Relaxed crystal structures

Al2Ge3O9 (P2/m), relaxed in HSE06:
{"group": "P2/m", "cell": {"a": 11.43, "b": 2.909, "c": 4.45, "beta": 93.16}, "sites": [["Ge", "1a", 0, 0, 0], ["Ge", "2n", 0.1913, 0.5, 0.5288], ["Al", "2m", 0.3585, 0, 0.0729], ["O", "2m", 0.1171, 0, 0.3214], ["O", "2n", 0.0743, 0.5, 0.8178], ["O", "2m", 0.2644, 0, 0.7344], ["O", "2n", 0.3125, 0.5, 0.2587], ["O", "1d", 0.5, 0, 0]]}

BeGe4O9 (C2/m), relaxed in HSE06:
{"group": "C2/m", "cell": {"a": 28.988, "b": 2.85, "c": 6.236, "beta": 93.53}, "sites": [["Ge", "4i", 0.0539, 0, 0.2674], ["Ge", "4i", 0.5539, 0, 0.7684], ["Ge", "4i", 0.6618, 0, 0.3069], ["Ge", "4i", 0.1618, 0, 0.8059], ["Be", "4i", 0.7449, 0, 0.6454], ["O", "4i", 0.5122, 0, 0.2602], ["O", "4i", 0.5959, 0, 0.2721], ["O", "4i", 0.6198, 0, 0.8032], ["O", "4i", 0.0523, 0, 0.961], ["O", "4i", 0.0554, 0, 0.5744], ["O", "4i", 0.166, 0, 0.113], ["O", "4i", 0.1581, 0, 0.4982], ["O", "4i", 0.7038, 0, 0.8006], ["O", "4i", 0.7274, 0, 0.3685]]}

BeTiGe3O9 (C2/m), relaxed in HSE06:
{"group": "C2/m", "cell": {"a": 29.194, "b": 2.864, "c": 6.32, "beta": 93.86}, "sites": [["Ge", "4i", 0.0537, 0, 0.2682], ["Ge", "4i", 0.5532, 0, 0.7692], ["Ge", "4i", 0.6612, 0, 0.3133], ["Ti", "4i", 0.1623, 0, 0.8117], ["Be", "4i", 0.7459, 0, 0.6425], ["O", "4i", 0.5126, 0, 0.26], ["O", "4i", 0.5955, 0, 0.2741], ["O", "4i", 0.6184, 0, 0.8047], ["O", "4i", 0.0516, 0, 0.9615], ["O", "4i", 0.0544, 0, 0.5756], ["O", "4i", 0.1658, 0, 0.1223], ["O", "4i", 0.1575, 0, 0.4998], ["O", "4i", 0.7055, 0, 0.7978], ["O", "4i", 0.7266, 0, 0.3738]]}

BeGe4O9 (P63), relaxed in HSE06:
{"group": "P6_3", "cell": {"a": 8.089, "c": 4.272}, "sites": [["Ge", "6c", 0.3424, 0.0233, 0], ["Ge", "2b", "1/3", "2/3", 0.0014], ["Be", "2a", 0, 0, 0.047], ["O", "6c", 0.2092, 0.1114, 0.2412], ["O", "6c", 0.4403, 0.8895, 0.7672], ["O", "6c", 0.2333, 0.7901, 0.2359]]}

GeO2 (P321), relaxed in HSE06:
{"group": "P321", "cell": {"a": 8.164, "c": 4.26}, "sites": [["Ge", "1a", 0, 0, 0], ["Ge", "2d", "1/3", "2/3", 0.4901], ["Ge", "3e", 0.6445, 0, 0], ["Ge", "3f", 0.3095, 0, 0.5], ["O", "6g", 0.1018, 0.8795, 0.2315], ["O", "6g", 0.1112, 0.5414, 0.2538], ["O", "6g", 0.2189, 0.7748, 0.7275]]}

Al2Ge3O9 (C2/c), relaxed in HSE06:
{"group": "C2/c", "cell": {"a": 22.362, "b": 4.582, "c": 5.133, "beta": 107.33}, "sites": [["Al", "8f", 0.0345, 0.255, 0.078], ["Ge", "8f", 0.1389, 0.2562, 0.5493], ["Ge", "4c", 0.25, 0.25, 0], ["O", "4e", 0, 0.5589, 0.25], ["O", "8f", 0.0534, 0.0899, 0.4405], ["O", "8f", 0.1105, 0.4218, 0.2071], ["O", "8f", 0.1693, 0.074, 0.8892], ["O", "8f", 0.2192, 0.4235, 0.6596]]}

Al2Ge3O9 (Cm), relaxed in HSE06:
{"group": "Cm", "cell": {"a": 22.218, "b": 2.848, "c": 4.511, "beta": 94.67}, "sites": [["Ge", "2a", 0, 0, 0], ["Ge", "2a", 0.5994, 0, 0.5478], ["Ge", "2a", 0.4009, 0, 0.4678], ["Al", "2a", 0.1852, 0, 0.0997], ["Al", "2a", 0.8116, 0, 0.9289], ["O", "2a", 0.064, 0, 0.3329], ["O", "2a", 0.9428, 0, 0.6676], ["O", "2a", 0.5414, 0, 0.8308], ["O", "2a", 0.464, 0, 0.1798], ["O", "2a", 0.1394, 0, 0.7571], ["O", "2a", 0.8655, 0, 0.2508], ["O", "2a", 0.6657, 0, 0.2922], ["O", "2a", 0.3409, 0, 0.7222], ["O", "2a", 0.2599, 0, 0.0219]]}

Ga2Ge3O9 (Cm), relaxed in HSE06:
{"group": "Cm", "cell": {"a": 22.617, "b": 2.895, "c": 4.536, "beta": 94.82}, "sites": [["Ge", "2a", 0, 0, 0], ["Ge", "2a", 0.5965, 0, 0.5475], ["Ge", "2a", 0.4038, 0, 0.4633], ["Ga", "2a", 0.1841, 0, 0.1013], ["Ga", "2a", 0.8133, 0, 0.9203], ["O", "2a", 0.0621, 0, 0.3305], ["O", "2a", 0.9436, 0, 0.669], ["O", "2a", 0.5398, 0, 0.8293], ["O", "2a", 0.4649, 0, 0.1795], ["O", "2a", 0.1348, 0, 0.7528], ["O", "2a", 0.8695, 0, 0.2508], ["O", "2a", 0.6633, 0, 0.3095], ["O", "2a", 0.3429, 0, 0.7064], ["O", "2a", 0.2602, 0, 0.0155]]}

BeGe4O9 (P21/m), relaxed in HSE06:
{"group": "P2_1/m", "cell": {"a": 20.294, "b": 2.85, "c": 4.454, "beta": 93.81}, "sites": [["Ge", "2e", 0.0619, 0.25, 0.9851], ["Ge", "2e", 0.8307, 0.25, 0.4787], ["Ge", "2e", 0.2779, 0.25, 0.0547], ["Ge", "2e", 0.6129, 0.25, 0.4139], ["Be", "2e", 0.4625, 0.25, 0.0982], ["O", "2e", 0.9834, 0.25, 0.2107], ["O", "2e", 0.1274, 0.25, 0.7043], ["O", "2e", 0.8976, 0.25, 0.7973], ["O", "2e", 0.2118, 0.25, 0.3439], ["O", "2e", 0.7645, 0.25, 0.1494], ["O", "2e", 0.3447, 0.25, 0.7707], ["O", "2e", 0.6798, 0.25, 0.7397], ["O", "2e", 0.4289, 0.25, 0.4056], ["O", "2e", 0.5462, 0.25, 0.09]]}

BeGe4O9 (P21/m), relaxed in r2SCAN:
{"group": "P2_1/m", "cell": {"a": 20.296, "b": 2.857, "c": 4.457, "beta": 93.88}, "sites": [["Ge", "2e", 0.0619, 0.25, 0.9839], ["Ge", "2e", 0.8307, 0.25, 0.4793], ["Ge", "2e", 0.2779, 0.25, 0.0546], ["Ge", "2e", 0.6128, 0.25, 0.4132], ["Be", "2e", 0.4625, 0.25, 0.0994], ["O", "2e", 0.9837, 0.25, 0.213], ["O", "2e", 0.1272, 0.25, 0.7032], ["O", "2e", 0.8974, 0.25, 0.7984], ["O", "2e", 0.212, 0.25, 0.3437], ["O", "2e", 0.7647, 0.25, 0.1494], ["O", "2e", 0.3444, 0.25, 0.7703], ["O", "2e", 0.6795, 0.25, 0.74], ["O", "2e", 0.4294, 0.25, 0.4075], ["O", "2e", 0.5464, 0.25, 0.0882]]}

BeGe4O9 (Pm), relaxed in HSE06:
{"group": "Pm", "cell": {"a": 20.263, "b": 2.848, "c": 4.46, "beta": 92.49}, "sites": [["Ge", "1a", 0.0618, 0, 0.045], ["Ge", "1b", 0.1692, 0.5, 0.5626], ["Ge", "1a", 0.2779, 0, 0.0837], ["Ge", "1b", 0.3864, 0.5, 0.6051], ["Ge", "1a", 0.4949, 0, 0.1264], ["Ge", "1b", 0.6034, 0.5, 0.648], ["Ge", "1a", 0.7127, 0, 0.1678], ["Ge", "1b", 0.9377, 0.5, 0.9665], ["Be", "1b", 0.7877, 0.5, 0.6718], ["Be", "1a", 0.8633, 0, 0.4675], ["O", "1b", 0.0171, 0.5, 0.2224], ["O", "1a", 0.9828, 0, 0.7856], ["O", "1a", 0.1275, 0, 0.3587], ["O", "1b", 0.1023, 0.5, 0.8479], ["O", "1a", 0.2118, 0, 0.7613], ["O", "1b", 0.2354, 0.5, 0.2661], ["O", "1a", 0.3439, 0, 0.4059], ["O", "1b", 0.3204, 0.5, 0.9013], ["O", "1a", 0.429, 0, 0.8042], ["O", "1b", 0.4524, 0.5, 0.3089], ["O", "1a", 0.561, 0, 0.4486], ["O", "1b", 0.5375, 0.5, 0.9442], ["O", "1a", 0.6459, 0, 0.8485], ["O", "1b", 0.6702, 0.5, 0.3565], ["O", "1b", 0.7545, 0.5, 0.9833], ["O", "1a", 0.7793, 0, 0.4849], ["O", "1b", 0.8716, 0.5, 0.6557], ["O", "1a", 0.8977, 0, 0.1627]]}
